Relaxed surfaces of NiPt3Si4 (Pmn21)

Miller indices refer to the conventional cell with roughly a = 7.1 Å, b = 5.9 Å, c = 5.5 Å. A slab's termination, or an adsorbate's site, needn't be the most stable one. Unless it was free, the lattice is the bulk crystal's, which may come from another functional.

A (210) slab (8 Ni, 24 Pt and 32 Si atoms), relaxed in r2SCAN:
64
Lattice="5.4953 0 0 0 13.7617 0 0 0 25.481" pbc="T T F"
Si 1.729 1.733 7.298
Si 0.919 5.05 7.277
Si 1.819 8.63 7.299
Si 0.983 12.008 7.26
Pt 2.719 6.502 8.171
Pt 0.021 10.009 8.2
Pt 2.715 13.373 8.164
Ni 0.014 3.107 8.254
Pt 0.031 0.341 8.352
Pt 2.69 3.686 8.4
Pt 0.023 7.193 8.379
Ni 2.668 10.607 8.437
Si 3.693 8.625 9.022
Si 3.752 1.698 9.141
Si 4.545 5.074 9.059
Si 4.459 12.002 9.055
Si 1.02 3.499 10.219
Si 1.646 6.958 10.248
Si 1.769 0.16 10.272
Si 1.006 10.32 10.286
Pt 2.742 11.793 11.042
Ni 0.013 8.376 11.146
Pt 5.495 1.538 11.168
Pt 2.711 4.885 11.159
Ni 2.758 2.055 11.302
Pt 2.779 8.891 11.304
Pt 5.452 5.555 11.36
Pt 5.481 12.416 11.381
Si 3.695 0.092 12.13
Si 4.568 10.277 12.125
Si 4.437 3.461 12.222
Si 3.742 6.93 12.274
Si 0.995 8.649 13.207
Si 1.69 12.119 13.259
Si 0.947 1.726 13.351
Si 1.821 5.302 13.356
Pt 2.733 3.163 14.1
Pt 2.704 10.025 14.121
Pt 0.032 6.689 14.177
Ni 0.01 13.525 14.179
Pt 2.747 0.279 14.313
Ni 2.761 7.204 14.335
Pt 5.459 10.695 14.322
Pt 5.489 3.787 14.439
Si 4.517 1.658 15.209
Si 3.754 5.259 15.195
Si 4.394 8.621 15.233
Si 3.767 12.081 15.262
Si 1.004 0.12 16.34
Si 1.711 3.577 16.426
Si 1.798 10.505 16.422
Si 0.945 6.954 16.459
Ni 5.416 4.972 17.044
Pt 2.778 1.477 17.129
Pt 2.77 8.387 17.102
Pt 5.438 11.893 17.081
Ni 2.761 12.472 17.227
Pt 5.462 2.207 17.317
Pt 2.768 5.57 17.281
Pt 5.467 9.078 17.31
Si 4.477 0.084 18.183
Si 3.731 3.571 18.221
Si 4.567 6.95 18.182
Si 3.667 10.53 18.204

A (101) slab (6 Ni, 18 Pt and 24 Si atoms), relaxed in r2SCAN with the first 16 atoms held:
48
Lattice="5.9024 0 0 0 8.957 0 0 0 26.7677" pbc="T T F"
Si 0.952 4.129 11.45
Si 4.951 8.608 11.45
Pt 0.283 1.677 11.823
Pt 5.619 6.155 11.823
Pt 2.574 3.116 12.883
Pt 3.328 7.595 12.883
Si 1.868 0.558 13.263
Si 4.035 5.036 13.263
Si 4.951 2.54 13.694
Si 0.952 7.018 13.694
Ni 0.313 4.476 13.985
Ni 5.589 8.954 13.985
Pt 3.328 1.401 15.03
Pt 2.574 5.879 15.03
Si 1.934 3.44 15.318
Si 3.968 7.918 15.318
Si 5.211 2.934 7.295
Si 0.692 7.412 7.295
Pt 5.612 0.579 7.683
Pt 0.29 5.057 7.683
Pt 3.444 2.037 8.631
Pt 2.458 6.516 8.631
Si 2.009 3.949 8.804
Si 3.893 8.428 8.804
Si 1.129 1.523 9.214
Si 4.773 6.001 9.214
Ni 5.675 3.329 9.727
Ni 0.227 7.808 9.727
Pt 2.566 0.306 10.739
Pt 3.336 4.784 10.739
Si 3.974 2.336 10.975
Si 1.928 6.815 10.975
Si 0.968 0.75 15.821
Si 4.934 5.229 15.821
Pt 5.606 2.775 16.158
Pt 0.296 7.254 16.158
Pt 3.22 4.255 17.14
Pt 2.683 8.734 17.14
Si 4.196 1.565 17.782
Si 1.706 6.043 17.782
Ni 0.489 1.086 18.201
Ni 5.414 5.565 18.201
Si 0.761 3.626 18.251
Si 5.141 8.105 18.251
Pt 2.583 2.433 19.188
Pt 3.319 6.912 19.188
Si 2.133 0.081 19.561
Si 3.77 4.56 19.561

A (211) slab (8 Ni, 24 Pt and 32 Si atoms), relaxed in r2SCAN with the first 28 atoms held:
64
Lattice="8.0645 0 0 -0.5754 10.7115 0 0 0 24.5384" pbc="T T F"
Si 3.785 3.132 10.479
Si 7.53 8.568 10.571
Ni 7.832 0.158 10.821
Pt 3.527 5.493 10.839
Si 5.495 0.059 10.907
Si 0.52 2.676 11.042
Si 1.125 5.301 11.007
Si 4.264 7.951 10.951
Pt 6.202 2.49 11.1
Pt 1.882 7.87 11.128
Si 5.879 4.946 11.32
Si 1.411 10.255 11.36
Pt 3.778 1.39 12.117
Pt 7.522 6.721 12.088
Ni 2.098 3.683 12.43
Pt 5.814 9.048 12.422
Si 0.041 0.111 13.135
Si 3.785 5.548 13.226
Pt 7.847 2.472 13.495
Ni 3.512 7.849 13.477
Si 0.52 4.931 13.607
Si 1.175 7.75 13.563
Si 5.445 2.281 13.663
Si 4.264 10.367 13.698
Pt 6.202 4.85 13.784
Pt 1.882 10.181 13.756
Si 2.134 1.925 13.976
Si 5.731 7.235 14.016
Pt 5.697 4.765 7.589
Ni 1.383 10.175 7.766
Si 3.687 0.985 7.875
Si 7.47 6.335 7.876
Si 0.209 0.756 7.984
Si 3.939 6.101 8.082
Si 1.088 3.072 8.179
Ni 3.393 3.321 8.316
Si 4.84 8.346 8.347
Pt 7.199 8.732 8.307
Pt 6.02 0.322 8.475
Pt 1.692 5.643 8.46
Si 5.617 2.666 8.649
Si 1.468 8.043 8.593
Pt 3.225 9.707 9.504
Pt 7.554 4.381 9.554
Pt 2.043 1.354 9.803
Ni 5.861 6.719 9.816
Pt 3.766 3.662 14.675
Pt 7.526 9.044 14.724
Ni 6.409 0.674 15.004
Pt 2.081 6.063 15.016
Si 3.919 7.656 15.895
Si 0.129 2.475 15.978
Ni -0.027 4.743 15.984
Pt 3.707 10.037 16.082
Pt 2.518 1.656 16.288
Si 4.943 1.944 16.261
Pt 6.299 6.957 16.28
Si 5.846 4.368 16.413
Si 0.565 7.377 16.364
Si 1.376 9.711 16.535
Si 2.092 4.055 16.679
Si 5.916 9.386 16.707
Pt 0.093 0.322 16.922
Pt 3.936 5.541 17.003

A (110) slab (6 Ni, 18 Pt and 24 Si atoms), relaxed in r2SCAN with the first 18 atoms held:
48
Lattice="5.4953 0 0 0 9.2124 0 0 0 27.398" pbc="T T F"
Si 3.71 4.576 11.224
Si 1.693 2.542 11.642
Pt 2.716 0.277 11.717
Pt 5.464 0.789 12.271
Si 4.44 7.736 12.346
Si 0.963 5.702 12.764
Ni 0.005 3.581 12.887
Pt 2.762 3.963 13.344
Si 3.71 1.768 13.568
Pt 2.716 6.803 13.958
Si 1.838 9.082 13.959
Si 4.586 4.978 14.561
Pt 5.464 7.257 14.561
Si 0.963 3.08 14.952
Pt 0.014 0.885 15.175
Ni 2.752 1.267 15.633
Si 3.71 8.358 15.756
Si 1.693 6.324 16.174
Si 1.711 7.662 7.273
Pt 2.858 5.54 7.484
Si 4.676 3.817 7.797
Pt 0.082 6.088 7.83
Si 0.814 1.954 8.203
Ni 0.023 8.937 8.443
Pt 2.673 0.128 8.713
Si 3.817 7.251 8.886
Pt 2.731 2.977 9.329
Si 1.749 5.177 9.468
Si 4.499 1.152 9.953
Pt 5.466 3.415 10.161
Si 1.014 8.485 10.414
Pt 0.013 6.303 10.697
Ni 2.779 6.714 11.029
Pt 2.677 4.047 16.304
Pt 5.443 4.577 16.711
Si 4.373 2.324 16.89
Ni 5.464 7.412 17.247
Si 1.022 0.323 17.367
Pt 2.721 7.77 17.965
Si 3.895 5.718 18.082
Pt 2.805 1.388 18.646
Si 1.787 3.585 18.564
Pt 0.002 1.927 18.963
Si 4.697 8.784 19.044
Si 0.82 7.004 19.464
Pt 5.491 4.768 19.594
Ni 2.637 5.249 19.799
Si 3.743 3.239 20.158
